Relaxed point defects in Mg2Ti3O8 (P63mc)

Each is one defect in a periodic cell, named by the atoms that it adds and removes. Nearby atoms may have rearranged, and its site needn't be the most stable one. Unless it was free, the lattice is the bulk crystal's, which may come from another functional.

O in place of one Mg atom (Mg11O49Ti18, charge -3, atomic moments summing to 0.9 μB), loosely relaxed in r2SCAN:
78
Lattice="-8.8731 -5.1229 0 0 -10.2458 0 -5.9154 0 9.3406" pbc="T T T"
Mg -5.921 -6.913 0.004
Mg -8.795 -11.94 0.235
O -7.227 -13.09 0.367
O -2.96 -10.087 0.442
O -4.591 -2.683 0.378
O -1.355 -2.65 0.419
O -8.911 -10.016 0.502
O -7.571 -7.819 0.499
O -4.274 -7.82 0.459
O -1.628 -7.787 0.483
O -5.872 -5.028 0.458
O -5.92 -10.234 0.606
O -8.901 -5.188 0.57
O -2.997 -5.163 0.575
Ti -5.808 -11.961 1.494
Ti -4.53 -9.379 1.538
Ti -8.792 -6.836 1.559
Ti -4.458 -4.436 1.617
Ti -7.482 -4.268 1.609
Ti -1.595 -4.244 1.563
Ti -1.471 -9.529 1.663
Ti -2.834 -6.828 1.654
Ti -7.459 -9.578 1.896
O -7.476 -11.38 2.128
O -8.895 -13.819 2.514
O -4.492 -11.126 2.527
O -10.438 -11.024 2.518
O -7.415 -6.005 2.539
O -3.026 -3.452 2.519
O -5.912 -8.579 2.561
O -8.989 -8.492 2.648
O -10.348 -6.01 2.563
O -4.407 -6.013 2.585
O -5.908 -3.465 2.63
O -2.968 -8.577 2.663
Mg -5.923 -6.835 3.735
Mg -2.985 -1.743 3.693
O -7.487 -9.94 4.054
Mg -3.045 -8.592 4.639
Mg -8.844 -8.495 4.641
Mg -5.9 -3.429 4.622
O -11.772 -5.335 5.132
O -7.526 -2.468 5.133
O -4.289 -2.472 5.135
O -10.525 -7.639 5.155
O -4.624 -7.596 5.19
O -7.242 -7.489 5.17
O -5.91 -5.291 5.177
O -10.322 -12.818 5.273
O -11.9 -10.28 5.339
O -9.213 -10.333 5.258
O -5.698 -10.191 5.278
O -8.869 -5.135 5.297
Ti -7.485 -10.906 5.777
Ti -8.774 -3.421 6.224
Ti -10.476 -11.288 6.302
Ti -11.706 -8.627 6.329
Ti -10.375 -5.878 6.297
Ti -5.805 -8.592 6.41
Ti -7.476 -6.035 6.36
Ti -4.479 -5.877 6.38
Ti -4.551 -0.997 6.371
O -7.388 -9.416 7.067
O -7.434 -4.273 7.238
O -5.963 -1.689 7.191
O -13.319 -14.576 7.3
O -8.904 -11.962 7.259
O -11.948 -11.93 7.322
O -13.304 -9.369 7.265
O -10.444 -9.424 7.343
O -8.895 -6.829 7.252
O -10.299 -4.32 7.261
O -11.824 -6.852 7.365
O -5.943 -6.836 7.441
Mg -11.807 -13.745 8.335
Mg -8.841 -8.583 8.328
Mg -5.937 -3.415 8.362
Mg -8.867 -11.954 9.226

O in place of one Ti atom (Mg12O49Ti17, charge -2), loosely relaxed in r2SCAN:
78
Lattice="-8.8731 -5.1229 0 0 -10.2458 0 -5.9154 0 9.3406" pbc="T T T"
O -7.224 -12.917 0.475
O -8.872 -10.057 0.469
O -2.949 -10.061 0.47
O -7.557 -7.79 0.464
O -4.267 -7.78 0.478
O -1.631 -7.776 0.475
O -5.909 -4.953 0.468
O -4.593 -2.668 0.469
O -1.326 -2.654 0.489
O -5.918 -10.25 0.621
O -8.869 -5.128 0.598
O -2.955 -5.128 0.604
Ti -5.919 -11.923 1.631
Ti -7.369 -9.42 1.603
Ti -4.47 -9.41 1.615
Ti -1.438 -9.41 1.617
Ti -8.876 -6.798 1.595
Ti -2.948 -6.793 1.623
Ti -7.42 -4.297 1.622
Ti -4.403 -4.296 1.605
Ti -1.512 -4.278 1.619
O -8.86 -13.693 2.523
O -10.378 -11.084 2.541
O -7.373 -11.103 2.521
O -4.455 -11.089 2.536
O -5.913 -8.573 2.54
O -10.313 -5.958 2.544
O -7.417 -5.976 2.53
O -4.408 -5.971 2.538
O -2.958 -3.449 2.542
O -8.873 -8.535 2.661
O -2.96 -8.548 2.663
O -5.903 -3.43 2.669
Mg -8.902 -11.937 3.729
Mg -5.924 -6.853 3.688
Mg -2.94 -1.692 3.686
Mg -11.818 -13.68 4.678
Mg -8.85 -8.54 4.674
Mg -5.894 -3.43 4.69
O -10.112 -12.912 5.022
O -8.663 -10.401 5.024
O -10.506 -7.645 5.135
O -7.189 -7.63 5.116
O -4.55 -7.572 5.138
O -11.775 -5.329 5.114
O -5.952 -5.333 5.08
O -7.511 -2.493 5.087
O -4.274 -2.426 5.077
O -11.962 -10.171 5.183
O -5.86 -10.22 5.286
O -8.869 -5.186 5.283
Ti -11.895 -8.617 6.14
Ti -4.401 -5.883 6.14
Ti -7.482 -11.068 6.205
Ti -8.945 -3.359 6.205
Ti -5.944 -8.576 6.291
Ti -10.332 -5.937 6.286
Ti -7.457 -5.938 6.334
Ti -4.501 -0.825 6.333
O -4.512 -4.225 7.109
O -13.288 -14.482 7.217
O -7.371 -9.396 7.236
O -8.893 -6.868 7.221
O -7.376 -4.377 7.238
O -10.34 -4.288 7.231
O -5.813 -1.671 7.239
O -11.806 -6.843 7.321
O -5.893 -6.844 7.325
O -8.536 -12.15 7.362
O -11.926 -11.653 7.505
O -10.621 -10.946 7.47
O -10.659 -9.464 7.503
Mg -11.814 -13.658 8.35
Mg -5.953 -3.398 8.294
Mg -8.868 -8.557 8.352
Mg -8.898 -11.942 9.239
Mg -11.829 -6.852 9.281
Mg -5.896 -6.829 9.29

O in place of one Ti atom (Mg12O49Ti17, charge -4), loosely relaxed in r2SCAN:
78
Lattice="-8.8731 -5.1229 0 0 -10.2458 0 -5.9154 0 9.3406" pbc="T T T"
O -8.865 -10.065 0.466
O -2.946 -10.054 0.5
O -7.538 -7.784 0.471
O -4.256 -7.758 0.534
O -1.618 -7.773 0.51
O -5.899 -4.968 0.486
O -4.593 -2.669 0.456
O -1.309 -2.651 0.468
O -7.252 -12.945 0.552
O -5.892 -10.231 0.618
O -8.862 -5.123 0.619
O -2.951 -5.14 0.62
Ti -5.907 -11.907 1.564
Ti -7.344 -9.403 1.62
Ti -1.427 -9.399 1.65
Ti -8.882 -6.795 1.591
Ti -4.383 -4.288 1.639
Ti -1.497 -4.299 1.594
Ti -4.432 -9.404 1.671
Ti -2.949 -6.81 1.687
Ti -7.392 -4.305 1.676
O -8.839 -13.713 2.546
O -10.352 -11.07 2.549
O -7.352 -11.093 2.504
O -4.454 -11.098 2.532
O -10.314 -5.97 2.54
O -7.419 -5.995 2.55
O -2.94 -3.423 2.514
O -5.916 -8.57 2.558
O -4.4 -5.952 2.571
O -8.867 -8.539 2.651
O -2.955 -8.538 2.696
O -5.88 -3.438 2.685
Mg -8.828 -11.933 3.711
Mg -5.951 -6.835 3.734
Mg -2.953 -1.672 3.728
Mg -8.894 -8.539 4.708
Mg -5.835 -3.438 4.749
O -10.001 -12.991 4.871
O -8.661 -10.4 4.981
Mg -11.804 -13.575 5.056
O -12.035 -10.033 5.114
O -10.501 -7.551 5.084
O -7.257 -7.606 5.11
O -4.665 -7.59 5.087
O -11.787 -5.269 5.106
O -5.936 -5.33 5.112
O -7.466 -2.472 5.109
O -4.295 -2.348 5.077
O -5.913 -10.211 5.279
O -8.851 -5.159 5.27
Ti -7.515 -11.023 6.232
Ti -10.304 -5.929 6.245
Ti -4.258 -5.907 6.191
Ti -8.934 -3.333 6.194
Ti -11.711 -8.648 6.309
Ti -5.934 -8.565 6.264
Ti -7.411 -5.903 6.333
Ti -4.521 -0.881 6.278
O -11.47 -12.096 6.573
O -13.309 -14.477 7.172
O -13.298 -9.378 7.198
O -7.384 -9.391 7.246
O -8.894 -6.769 7.249
O -10.328 -4.265 7.204
O -7.376 -4.306 7.228
O -8.666 -12.061 7.346
O -10.419 -9.169 7.34
O -6.037 -6.866 7.337
O -11.833 -6.748 7.319
O -5.85 -1.658 7.256
O -12.359 -11.91 7.751
Mg -11.835 -13.75 8.337
Mg -8.867 -8.504 8.327
Mg -5.903 -3.405 8.27
Mg -8.878 -11.938 9.242
Mg -11.802 -6.861 9.252
Mg -5.887 -6.842 9.263

O in place of one Ti atom (Mg12O49Ti17, charge -1, atomic moments summing to 0.9 μB), loosely relaxed in r2SCAN:
78
Lattice="-8.8731 -5.1229 0 0 -10.2458 0 -5.9154 0 9.3406" pbc="T T T"
O -7.205 -12.909 0.446
O -8.862 -10.065 0.483
O -2.942 -10.066 0.461
O -7.544 -7.795 0.474
O -4.261 -7.804 0.458
O -1.618 -7.77 0.485
O -5.904 -4.966 0.468
O -4.587 -2.67 0.454
O -1.295 -2.67 0.487
O -5.923 -10.246 0.618
O -8.866 -5.13 0.594
O -2.947 -5.132 0.603
Ti -5.915 -11.923 1.622
Ti -7.364 -9.428 1.62
Ti -4.465 -9.411 1.619
Ti -1.432 -9.42 1.623
Ti -8.856 -6.804 1.587
Ti -2.942 -6.792 1.627
Ti -7.421 -4.299 1.607
Ti -4.392 -4.298 1.602
Ti -1.505 -4.286 1.616
O -8.851 -13.694 2.519
O -10.384 -11.084 2.55
O -7.364 -11.113 2.53
O -4.448 -11.096 2.526
O -5.903 -8.579 2.549
O -10.308 -5.964 2.538
O -7.413 -5.967 2.53
O -4.411 -5.976 2.529
O -2.955 -3.438 2.527
O -2.959 -8.552 2.661
O -8.863 -8.538 2.664
O -5.905 -3.425 2.654
Mg -8.919 -11.931 3.732
Mg -5.934 -6.855 3.661
Mg -2.94 -1.681 3.658
Mg -5.955 -3.395 4.642
Mg -11.822 -13.697 4.668
Mg -8.836 -8.53 4.667
O -10.133 -12.902 5.042
O -8.684 -10.391 5.045
O -7.551 -12.718 5.108
O -12.025 -10.136 5.104
O -10.507 -7.665 5.147
O -7.182 -7.606 5.122
O -11.792 -5.347 5.119
O -5.96 -5.298 5.065
O -4.307 -2.437 5.062
O -4.533 -7.56 5.151
O -5.869 -10.207 5.293
O -8.884 -5.186 5.294
Ti -11.956 -8.579 6.053
Ti -4.467 -5.849 6.056
Ti -7.498 -11.052 6.224
Ti -8.967 -3.352 6.223
Ti -5.953 -8.564 6.298
Ti -10.353 -5.937 6.295
Ti -7.489 -5.936 6.364
Ti -4.522 -0.797 6.36
O -13.294 -14.475 7.233
O -13.303 -9.396 7.16
O -7.37 -9.371 7.242
O -8.903 -6.868 7.234
O -7.375 -4.359 7.235
O -10.358 -4.303 7.237
O -5.827 -1.685 7.234
O -11.827 -6.867 7.311
O -5.883 -6.818 7.315
O -8.615 -12.103 7.364
O -11.737 -11.651 7.359
O -10.569 -9.622 7.363
O -10.718 -10.888 7.82
Mg -5.922 -3.417 8.302
Mg -11.805 -13.733 8.382
Mg -8.799 -8.526 8.392
Mg -11.82 -6.863 9.281
Mg -5.889 -6.829 9.29
Mg -8.845 -1.726 9.288

O in place of one Ti atom (Mg12O49Ti17, charge -3, atomic moments summing to 0.9 μB), loosely relaxed in r2SCAN:
78
Lattice="-8.8731 -5.1229 0 0 -10.2458 0 -5.9154 0 9.3406" pbc="T T T"
O -7.239 -12.956 0.529
O -8.868 -10.074 0.474
O -2.952 -10.074 0.469
O -7.543 -7.797 0.474
O -4.264 -7.775 0.498
O -1.629 -7.787 0.486
O -5.905 -4.993 0.522
O -4.595 -2.693 0.474
O -1.309 -2.667 0.478
O -5.908 -10.262 0.606
O -8.856 -5.14 0.617
O -2.958 -5.137 0.622
Ti -5.918 -11.937 1.62
Ti -7.349 -9.405 1.623
Ti -4.445 -9.434 1.598
Ti -1.429 -9.413 1.612
Ti -8.889 -6.814 1.604
Ti -2.959 -6.812 1.637
Ti -1.487 -4.31 1.609
Ti -7.408 -4.322 1.685
Ti -4.381 -4.291 1.667
O -8.861 -13.713 2.539
O -10.365 -11.095 2.537
O -7.358 -11.104 2.517
O -4.453 -11.102 2.525
O -5.906 -8.586 2.541
O -10.323 -5.97 2.532
O -2.937 -3.439 2.534
O -7.429 -6.001 2.567
O -4.393 -5.978 2.57
O -2.962 -8.558 2.663
O -8.865 -8.547 2.665
O -5.893 -3.434 2.701
Mg -8.864 -11.929 3.72
Mg -5.929 -6.855 3.729
Mg -2.956 -1.689 3.724
Mg -11.822 -13.647 4.687
Mg -8.863 -8.509 4.711
Mg -5.871 -3.405 4.751
O -10.06 -12.967 4.91
O -8.673 -10.38 4.99
O -7.505 -12.7 5.106
O -12.049 -9.991 5.087
O -7.214 -7.586 5.127
O -4.574 -7.569 5.133
O -10.493 -7.545 5.097
O -11.788 -5.277 5.103
O -5.916 -5.309 5.099
O -4.312 -2.338 5.083
O -5.901 -10.192 5.297
O -8.86 -5.146 5.286
Ti -4.321 -5.814 6.112
Ti -7.526 -11.004 6.234
Ti -10.329 -5.888 6.248
Ti -8.941 -3.316 6.207
Ti -11.685 -8.608 6.313
Ti -5.899 -8.558 6.315
Ti -4.536 -0.889 6.291
Ti -7.434 -5.926 6.363
O -11.381 -11.895 6.689
O -13.32 -14.476 7.237
O -13.271 -9.391 7.217
O -7.371 -9.372 7.248
O -7.37 -4.3 7.214
O -10.339 -4.246 7.226
O -8.68 -12.044 7.347
O -10.409 -9.206 7.32
O -11.828 -6.759 7.326
O -8.892 -6.762 7.255
O -5.861 -1.672 7.254
O -5.99 -6.843 7.351
O -12.237 -11.894 7.714
Mg -8.866 -8.51 8.311
Mg -5.908 -3.416 8.282
Mg -11.831 -13.823 8.413
Mg -8.876 -11.972 9.252
Mg -11.818 -6.865 9.266
Mg -5.893 -6.851 9.293

O in place of one Ti atom (Mg12O49Ti17, charge +1, atomic moments summing to 2.6 μB), loosely relaxed in r2SCAN:
78
Lattice="-8.8731 -5.1229 0 0 -10.2458 0 -5.9154 0 9.3406" pbc="T T T"
Mg -2.955 -1.721 0.138
O -2.96 -10.036 0.433
O -4.282 -7.796 0.436
O -7.24 -12.912 0.454
O -8.858 -10.069 0.526
O -7.555 -7.778 0.517
O -1.64 -7.752 0.475
O -5.925 -4.96 0.508
O -4.628 -2.669 0.467
O -1.294 -2.688 0.517
O -5.951 -10.251 0.6
O -8.874 -5.119 0.622
O -2.957 -5.123 0.639
Ti -5.873 -11.92 1.596
Ti -4.513 -9.365 1.559
Ti -1.483 -9.446 1.599
Ti -8.833 -6.799 1.631
Ti -2.903 -6.792 1.626
Ti -7.465 -4.241 1.646
Ti -7.401 -9.461 1.687
Ti -4.44 -4.347 1.655
Ti -1.537 -4.248 1.655
O -4.445 -11.077 2.498
O -10.354 -5.964 2.526
O -4.426 -5.992 2.547
O -8.909 -13.689 2.578
O -10.394 -11.093 2.599
O -7.35 -11.107 2.598
O -5.911 -8.58 2.559
O -2.971 -8.547 2.649
O -7.446 -5.937 2.578
O -2.982 -3.426 2.55
O -8.874 -8.54 2.716
O -5.933 -3.404 2.675
Mg -5.972 -6.846 3.63
Mg -2.984 -1.671 3.643
Mg -8.874 -11.953 3.68
Mg -3.144 -8.623 4.584
Mg -5.988 -3.324 4.64
Mg -8.904 -8.527 4.719
O -8.682 -10.412 5.094
O -4.653 -7.558 5.1
O -10.507 -7.533 5.146
O -11.805 -5.317 5.14
O -5.997 -5.243 5.094
O -3.24 -4.983 5.073
O -4.3 -2.424 5.104
O -7.658 -12.725 5.205
O -7.256 -7.582 5.161
O -10.408 -12.717 5.261
O -5.915 -10.25 5.347
O -8.861 -5.083 5.364
Ti -11.893 -8.626 6.113
Ti -4.543 -5.814 6.059
O -10.715 -11.751 6.221
Ti -5.873 -8.58 6.306
Ti -7.51 -6.067 6.31
Ti -10.379 -5.862 6.334
Ti -4.49 -0.866 6.334
Ti -7.415 -11.08 6.497
Ti -8.685 -3.467 6.533
O -10.084 -9.148 6.736
O -11.735 -12.091 7.004
O -13.303 -14.504 7.215
O -13.186 -9.441 7.248
O -7.318 -9.391 7.299
O -11.839 -6.8 7.337
O -8.898 -6.775 7.276
O -5.896 -6.811 7.307
O -7.329 -4.351 7.32
O -10.296 -4.251 7.295
O -5.862 -1.716 7.264
O -8.625 -12.071 7.528
Mg -11.822 -13.769 8.418
Mg -8.838 -8.503 8.353
Mg -5.84 -3.447 8.411
Mg -11.841 -6.845 9.326
Mg -5.908 -6.816 9.3

Mg in place of one O atom (Mg13O47Ti18, charge +2), loosely relaxed in r2SCAN:
78
Lattice="-8.8731 -5.1229 0 0 -10.2458 0 -5.9154 0 9.3406" pbc="T T T"
O -2.801 -10.147 0.362
O -8.918 -10.045 0.437
O -4.285 -7.844 0.436
O -5.953 -4.956 0.449
O -4.664 -2.684 0.447
O -1.323 -2.515 0.374
O -7.274 -12.914 0.459
O -7.588 -7.782 0.498
O -1.66 -7.804 0.487
O -5.961 -10.249 0.584
O -8.892 -5.149 0.599
O -2.987 -5.149 0.558
Mg -3.037 -1.75 1.065
Ti -1.548 -4.321 1.545
Ti -5.971 -11.956 1.558
Ti -7.408 -9.455 1.589
Ti -4.545 -9.385 1.586
Ti -2.988 -6.799 1.568
Ti -7.453 -4.297 1.591
Ti -4.477 -4.327 1.554
Ti -1.498 -9.383 1.699
Ti -8.834 -6.848 1.711
O -4.385 -11.142 2.408
O -2.977 -3.351 2.407
O -8.89 -13.726 2.548
O -10.424 -11.057 2.503
O -7.406 -11.104 2.525
O -5.92 -8.605 2.533
O -10.41 -6.018 2.515
O -4.443 -5.99 2.496
O -7.434 -5.956 2.563
O -5.936 -3.436 2.636
O -8.916 -8.557 2.652
O -2.99 -8.56 2.659
Mg -8.975 -11.994 3.606
Mg -5.913 -6.854 3.691
Mg -2.991 -1.708 3.797
Mg -5.902 -3.468 4.638
Mg -8.921 -8.508 4.667
Mg -2.97 -8.545 4.69
O -7.567 -12.755 5.017
O -8.922 -10.427 5.01
O -10.19 -12.713 5.144
O -7.253 -7.602 5.125
O -4.608 -7.599 5.141
O -5.905 -5.342 5.12
O -11.851 -10.241 5.249
O -5.803 -10.202 5.186
O -10.543 -7.58 5.153
O -11.832 -5.31 5.171
O -8.896 -5.145 5.249
O -4.303 -2.476 5.159
Ti -7.397 -11.086 5.809
Ti -10.46 -11.109 6.272
Ti -11.839 -8.605 6.307
Ti -5.905 -8.604 6.283
Ti -10.36 -5.961 6.3
Ti -7.468 -6.003 6.263
Ti -4.454 -5.96 6.266
Ti -8.877 -3.507 6.276
Ti -4.506 -0.86 6.312
O -11.839 -11.935 7.208
O -7.367 -9.489 7.193
O -13.293 -9.415 7.22
O -10.372 -9.431 7.196
O -8.875 -6.814 7.216
O -10.315 -4.268 7.223
O -7.418 -4.284 7.175
O -5.982 -1.644 7.225
O -13.382 -14.552 7.264
O -5.93 -6.837 7.322
O -11.837 -6.84 7.353
Mg -11.842 -13.663 8.305
Mg -8.889 -8.561 8.289
Mg -5.933 -3.434 8.29
Mg -7.157 -10.964 8.538
Mg -11.852 -6.864 9.328
Mg -5.957 -6.837 9.295

Mg in place of one O atom (Mg13O47Ti18, charge +3, atomic moments summing to 0.6 μB), loosely relaxed in r2SCAN:
78
Lattice="-8.8731 -5.1229 0 0 -10.2458 0 -5.9154 0 9.3406" pbc="T T T"
Mg -5.935 -6.857 0.04
O -2.777 -10.151 0.348
O -8.921 -10.04 0.433
O -4.281 -7.85 0.433
O -5.94 -4.943 0.447
O -4.651 -2.676 0.443
O -1.316 -2.492 0.36
O -7.259 -12.91 0.46
O -7.593 -7.777 0.496
O -1.656 -7.806 0.49
O -5.953 -10.243 0.584
O -8.867 -5.133 0.611
O -2.978 -5.146 0.559
Mg -3.024 -1.742 1.061
Ti -5.957 -11.95 1.558
Ti -7.404 -9.449 1.575
Ti -4.545 -9.379 1.6
Ti -2.987 -6.798 1.557
Ti -7.44 -4.291 1.596
Ti -4.468 -4.323 1.558
Ti -1.542 -4.319 1.554
Ti -1.489 -9.378 1.712
Ti -8.825 -6.839 1.723
O -4.377 -11.134 2.414
O -2.968 -3.348 2.412
O -10.423 -11.052 2.507
O -7.397 -11.094 2.526
O -5.921 -8.598 2.535
O -10.401 -6.011 2.526
O -4.439 -5.99 2.494
O -8.882 -13.72 2.561
O -7.421 -5.954 2.572
O -5.923 -3.43 2.642
O -2.984 -8.562 2.664
O -8.914 -8.55 2.655
Mg -8.953 -11.975 3.578
Mg -5.912 -6.852 3.688
Mg -2.991 -1.714 3.793
Mg -5.899 -3.479 4.637
Mg -2.984 -8.556 4.686
Mg -8.931 -8.503 4.663
O -7.574 -12.753 5.027
O -8.925 -10.433 5.025
O -10.182 -12.711 5.128
O -7.258 -7.61 5.145
O -5.914 -5.354 5.142
O -11.894 -10.225 5.228
O -5.8 -10.199 5.166
O -10.559 -7.585 5.178
O -4.62 -7.608 5.16
O -11.847 -5.322 5.193
O -8.906 -5.199 5.222
O -4.307 -2.478 5.179
Ti -7.349 -11.061 5.806
Ti -10.522 -11.061 6.148
Ti -8.88 -3.594 6.134
Ti -11.874 -8.577 6.343
Ti -5.89 -8.592 6.286
Ti -10.374 -5.999 6.343
Ti -7.46 -6.044 6.298
Ti -4.488 -5.956 6.303
Ti -4.488 -0.849 6.318
O -7.451 -4.287 7.133
O -11.83 -11.927 7.159
O -10.393 -9.46 7.165
O -7.378 -9.52 7.164
O -13.31 -9.419 7.243
O -8.887 -6.826 7.241
O -10.302 -4.27 7.173
O -6.019 -1.637 7.189
O -13.391 -14.557 7.279
O -5.94 -6.85 7.346
O -11.853 -6.843 7.381
Mg -11.82 -13.651 8.306
Mg -8.902 -8.589 8.302
Mg -5.969 -3.431 8.299
Mg -7.093 -10.926 8.563
Mg -5.949 -6.839 9.336

Mg in place of one Ti atom (Mg13O48Ti17, charge -1, atomic moments summing to 0.8 μB), loosely relaxed in r2SCAN:
78
Lattice="-8.8731 -5.1229 0 0 -10.2458 0 -5.9154 0 9.3406" pbc="T T T"
O -7.238 -12.907 0.486
O -8.877 -10.059 0.484
O -2.963 -10.054 0.477
O -7.561 -7.784 0.481
O -4.277 -7.776 0.49
O -1.646 -7.775 0.486
O -5.922 -4.939 0.483
O -4.609 -2.658 0.476
O -1.319 -2.659 0.493
O -5.92 -10.248 0.608
O -8.875 -5.126 0.613
O -2.957 -5.127 0.618
Ti -5.92 -11.918 1.625
Ti -7.366 -9.416 1.627
Ti -4.472 -9.41 1.623
Ti -1.447 -9.411 1.62
Ti -8.879 -6.794 1.626
Ti -2.963 -6.793 1.638
Ti -7.432 -4.287 1.632
Ti -4.406 -4.29 1.616
Ti -1.515 -4.286 1.638
O -7.371 -11.09 2.549
O -4.465 -11.088 2.547
O -10.33 -5.961 2.549
O -2.965 -3.442 2.549
O -8.877 -13.692 2.551
O -10.383 -11.083 2.564
O -5.919 -8.573 2.551
O -7.425 -5.965 2.553
O -4.416 -5.961 2.554
O -8.872 -8.54 2.68
O -2.962 -8.544 2.677
O -5.915 -3.42 2.675
Mg -8.883 -11.95 3.717
Mg -5.927 -6.833 3.698
Mg -2.963 -1.699 3.697
Mg -11.819 -13.679 4.685
Mg -8.852 -8.537 4.69
Mg -5.911 -3.417 4.68
O -10.162 -12.791 5.131
O -7.545 -12.72 5.138
O -8.791 -10.417 5.134
O -10.505 -7.587 5.115
O -7.215 -7.595 5.138
O -4.595 -7.602 5.12
O -11.819 -5.321 5.137
O -5.933 -5.307 5.136
O -4.286 -2.453 5.134
O -11.898 -10.209 5.257
O -5.912 -10.242 5.298
O -8.874 -5.128 5.296
Ti -11.76 -8.613 6.239
Ti -4.346 -5.993 6.239
Mg -10.336 -11.109 6.294
Ti -7.417 -11.072 6.29
Ti -5.918 -8.585 6.304
Ti -10.319 -5.949 6.301
Ti -7.41 -5.933 6.306
Ti -8.906 -3.413 6.28
Ti -4.487 -0.868 6.302
O -13.338 -14.527 7.224
O -13.277 -9.411 7.245
O -7.364 -9.404 7.248
O -8.879 -6.802 7.224
O -10.328 -4.289 7.244
O -7.394 -4.302 7.228
O -5.889 -1.696 7.229
O -11.941 -11.962 7.259
O -10.401 -9.296 7.26
O -11.833 -6.815 7.341
O -5.929 -6.835 7.344
O -8.797 -11.998 7.369
Mg -11.848 -13.678 8.347
Mg -8.872 -8.519 8.348
Mg -5.938 -3.408 8.356
Mg -11.835 -6.836 9.315
Mg -5.917 -6.831 9.319
Mg -8.873 -1.711 9.328

Ti in place of one O atom (Mg12O47Ti19, charge +2, atomic moments summing to 1.7 μB), loosely relaxed in r2SCAN:
78
Lattice="-8.8731 -5.1229 0 0 -10.2458 0 -5.9154 0 9.3406" pbc="T T T"
Mg -5.919 -6.839 0.026
O -2.954 -10.134 0.426
O -5.899 -4.925 0.447
O -4.575 -2.636 0.447
O -7.213 -12.893 0.452
O -8.891 -10.059 0.462
O -7.581 -7.779 0.455
O -4.283 -7.787 0.53
O -1.637 -7.781 0.527
O -1.339 -2.641 0.454
O -5.917 -10.221 0.61
O -2.96 -5.171 0.623
O -8.872 -5.117 0.601
Mg -2.958 -1.748 1.218
Ti -4.415 -4.293 1.548
Ti -5.936 -11.931 1.565
Ti -7.395 -9.438 1.591
Ti -1.394 -9.371 1.649
Ti -8.847 -6.81 1.579
Ti -7.393 -4.326 1.586
Ti -1.506 -4.291 1.552
Ti -4.536 -9.355 1.679
Ti -2.97 -6.772 1.773
O -8.852 -13.728 2.542
O -7.365 -11.096 2.52
O -4.376 -11.13 2.479
O -10.411 -6.009 2.483
O -7.405 -5.975 2.523
O -2.959 -3.355 2.476
O -10.388 -11.062 2.589
O -5.941 -8.577 2.577
O -8.878 -8.535 2.636
O -4.424 -5.935 2.585
O -5.903 -3.42 2.632
O -2.966 -8.563 2.691
Mg -8.853 -12.016 3.567
Mg -5.93 -6.83 3.713
Mg -2.963 -1.72 3.856
Mg -8.878 -8.517 4.626
Mg -5.84 -3.458 4.625
Mg -3.013 -8.587 4.704
O -8.861 -10.45 4.949
O -10.179 -12.778 5.016
O -7.54 -2.535 5.014
O -5.924 -5.32 5.14
O -11.965 -10.153 5.213
O -5.761 -10.175 5.212
O -10.485 -7.6 5.207
O -7.259 -7.596 5.17
O -4.641 -7.609 5.156
O -11.827 -5.323 5.19
O -4.246 -2.496 5.214
O -8.88 -5.111 5.261
Ti -7.263 -11.159 5.87
Ti -10.458 -11.146 5.868
Ti -7.407 -5.916 6.238
Ti -11.841 -8.591 6.34
Ti -5.928 -8.574 6.285
Ti -4.414 -5.966 6.349
Ti -10.315 -5.939 6.286
Ti -8.872 -3.452 6.326
Ti -4.451 -0.818 6.41
O -11.8 -11.94 7.09
O -5.954 -1.67 7.132
O -10.249 -9.535 7.238
O -7.498 -9.523 7.216
O -8.86 -6.682 7.241
O -10.32 -4.228 7.207
O -7.418 -4.235 7.199
O -13.386 -14.515 7.298
O -13.243 -9.425 7.304
O -11.808 -6.815 7.393
O -5.936 -6.813 7.351
Ti -8.86 -10.661 7.931
Mg -11.805 -13.605 8.298
Mg -5.944 -3.367 8.299
Mg -8.877 -8.149 8.432
Mg -5.917 -6.841 9.32

Ti in place of one O atom (Mg12O47Ti19, charge +4), loosely relaxed in r2SCAN:
78
Lattice="-8.8731 -5.1229 0 0 -10.2458 0 -5.9154 0 9.3406" pbc="T T T"
O -2.709 -10.214 0.24
O -1.324 -2.369 0.24
O -5.959 -4.962 0.441
O -4.67 -2.689 0.435
O -7.281 -12.919 0.456
O -8.975 -10.055 0.465
O -4.317 -7.887 0.462
O -7.618 -7.799 0.501
O -1.686 -7.825 0.497
O -8.874 -5.131 0.526
O -5.982 -10.233 0.604
O -2.976 -5.186 0.581
Mg -3.046 -1.762 1.051
Ti -5.975 -11.956 1.538
Ti -4.465 -4.33 1.522
Ti -7.451 -9.485 1.576
Ti -3.058 -6.835 1.553
Ti -7.411 -4.285 1.586
Ti -4.623 -9.363 1.691
Ti -1.487 -9.36 1.721
Ti -8.828 -6.852 1.717
Ti -1.549 -4.436 1.67
O -4.385 -11.137 2.393
O -2.967 -3.358 2.386
O -7.424 -11.12 2.519
O -10.414 -6.017 2.472
O -4.471 -5.996 2.485
O -8.895 -13.752 2.552
O -10.467 -11.116 2.579
O -8.957 -8.552 2.646
O -5.985 -8.611 2.59
O -7.458 -5.956 2.554
O -5.942 -3.445 2.62
O -3.003 -8.594 2.658
Mg -8.947 -12.018 3.625
Mg -5.929 -6.825 3.695
Mg -2.976 -1.707 3.78
Mg -5.884 -3.478 4.621
Mg -11.81 -13.65 4.7
Mg -8.919 -8.495 4.67
O -8.908 -10.417 5.035
O -7.547 -2.521 5.042
O -7.245 -7.616 5.149
O -4.594 -7.594 5.132
O -5.909 -5.347 5.136
O -10.156 -12.703 5.171
O -5.799 -10.194 5.167
O -10.545 -7.569 5.157
O -11.826 -5.302 5.165
O -4.304 -2.463 5.164
O -11.85 -10.223 5.252
O -8.88 -5.15 5.26
Ti -7.366 -11.09 5.806
Ti -10.466 -11.057 6.231
Ti -5.843 -8.558 6.208
Ti -8.873 -3.54 6.241
Ti -11.855 -8.563 6.306
Ti -10.322 -5.994 6.343
Ti -7.431 -5.996 6.286
Ti -4.448 -5.93 6.313
Ti -4.426 -0.792 6.256
O -13.361 -14.534 7.243
O -11.826 -11.913 7.188
O -7.329 -9.518 7.241
O -13.298 -9.404 7.235
O -10.381 -9.419 7.184
O -8.868 -6.82 7.236
O -10.3 -4.277 7.213
O -7.419 -4.294 7.181
O -5.914 -6.837 7.327
O -5.979 -1.593 7.253
O -11.83 -6.828 7.356
Mg -11.832 -13.653 8.285
Mg -8.925 -8.554 8.293
Mg -5.949 -3.456 8.298
Ti -7.138 -10.946 8.506
Mg -11.881 -6.879 9.33
Mg -5.981 -6.857 9.298
